Relaxed crystal structures

NiCuAl3Ge (R3m), relaxed in r2SCAN:
{"group": "R3m", "cell": {"a": 4.009, "c": 19.754}, "sites": [["Cu", "3a", 0, 0, 0], ["Ni", "3a", 0, 0, 0.4986], ["Al", "3a", 0, 0, 0.1284], ["Ge", "3a", 0, 0, 0.378], ["Al", "3a", 0, 0, 0.6198], ["Al", "3a", 0, 0, 0.8723]]}

CaNiAl4Ge2 (R-3m), relaxed in r2SCAN:
{"group": "R-3m", "cell": {"a": 4.087, "c": 31.416}, "sites": [["Ni", "3a", 0, 0, 0], ["Ca", "3b", 0, 0, 0.5], ["Al", "6c", 0, 0, 0.0768], ["Al", "6c", 0, 0, 0.3098], ["Ge", "6c", 0, 0, 0.2268]]}

SrPtAl4Ge2 (P4/mmm), relaxed in r2SCAN:
{"group": "P4/mmm", "cell": {"a": 4.293, "c": 8.364}, "sites": [["Pt", "1a", 0, 0, 0], ["Sr", "1b", 0, 0, 0.5], ["Al", "4i", 0, 0.5, 0.1633], ["Ge", "2h", 0.5, 0.5, 0.3483]]}

Mg2NiZnGe2 (P-4m2), relaxed in PBEsol:
{"group": "P-4m2", "cell": {"a": 3.915, "c": 6.367}, "sites": [["Ni", "1a", 0, 0, 0], ["Zn", "1b", 0.5, 0.5, 0], ["Ge", "2g", 0, 0.5, 0.2439], ["Mg", "2g", 0, 0.5, 0.6713]]}

Mg2PdZnGe2 (P-4m2), relaxed in r2SCAN:
{"group": "P-4m2", "cell": {"a": 4.016, "c": 6.511}, "sites": [["Pd", "1a", 0, 0, 0], ["Zn", "1b", 0.5, 0.5, 0], ["Ge", "2g", 0, 0.5, 0.2578], ["Mg", "2g", 0, 0.5, 0.6738]]}

Mg2NiCuGeP (Pmm2), relaxed in PBEsol:
{"group": "Pmm2", "cell": {"a": 3.838, "b": 3.838, "c": 6.11}, "sites": [["Ni", "1a", 0, 0, 0], ["Cu", "1d", 0.5, 0.5, 0.0055], ["Ge", "1b", 0, 0.5, 0.25], ["Mg", "1b", 0, 0.5, 0.6884], ["P", "1c", 0.5, 0, 0.7847], ["Mg", "1c", 0.5, 0, 0.3486]]}

Mg2CoGaGe2 (P-4m2), relaxed in r2SCAN:
{"group": "P-4m2", "cell": {"a": 3.868, "c": 6.566}, "sites": [["Co", "1a", 0, 0, 0], ["Ga", "1b", 0.5, 0.5, 0], ["Ge", "2g", 0, 0.5, 0.2489], ["Mg", "2g", 0, 0.5, 0.6654]]}

Mg2CoGaGe2 (Pccm), no spin, relaxed in r2SCAN:
{"group": "Pccm", "cell": {"a": 5.41, "b": 6.421, "c": 5.766}, "sites": [["Co", "2e", 0, 0, 0.25], ["Ga", "2f", 0.5, 0, 0.25], ["Ge", "4q", 0.225, 0.2426, 0], ["Mg", "4q", 0.2572, 0.6673, 0]]}

MgNiZn2Ge (P4/nmm), relaxed in PBEsol:
{"group": "P4/nmm", "origin": 1, "cell": {"a": 3.98, "c": 9.597}, "sites": [["Ni", "2c", 0, 0.5, 0.0027], ["Zn", "4f", 0, 0, 0.1533], ["Ge", "2c", 0, 0.5, 0.3297], ["Mg", "2c", 0, 0.5, 0.6152]]}

Mg2NiZnGeSi (Pmm2), relaxed in r2SCAN:
{"group": "Pmm2", "cell": {"a": 3.879, "b": 3.917, "c": 6.355}, "sites": [["Ni", "1a", 0, 0, 0], ["Zn", "1d", 0.5, 0.5, 0.0103], ["Ge", "1b", 0, 0.5, 0.2575], ["Mg", "1b", 0, 0.5, 0.6832], ["Si", "1c", 0.5, 0, 0.7789], ["Mg", "1c", 0.5, 0, 0.3491]]}

Mg2NiBeGe2 (P-4m2), relaxed in r2SCAN:
{"group": "P-4m2", "cell": {"a": 3.846, "c": 6.228}, "sites": [["Ni", "1a", 0, 0, 0], ["Be", "1b", 0.5, 0.5, 0], ["Ge", "2g", 0, 0.5, 0.2321], ["Mg", "2g", 0, 0.5, 0.6736]]}
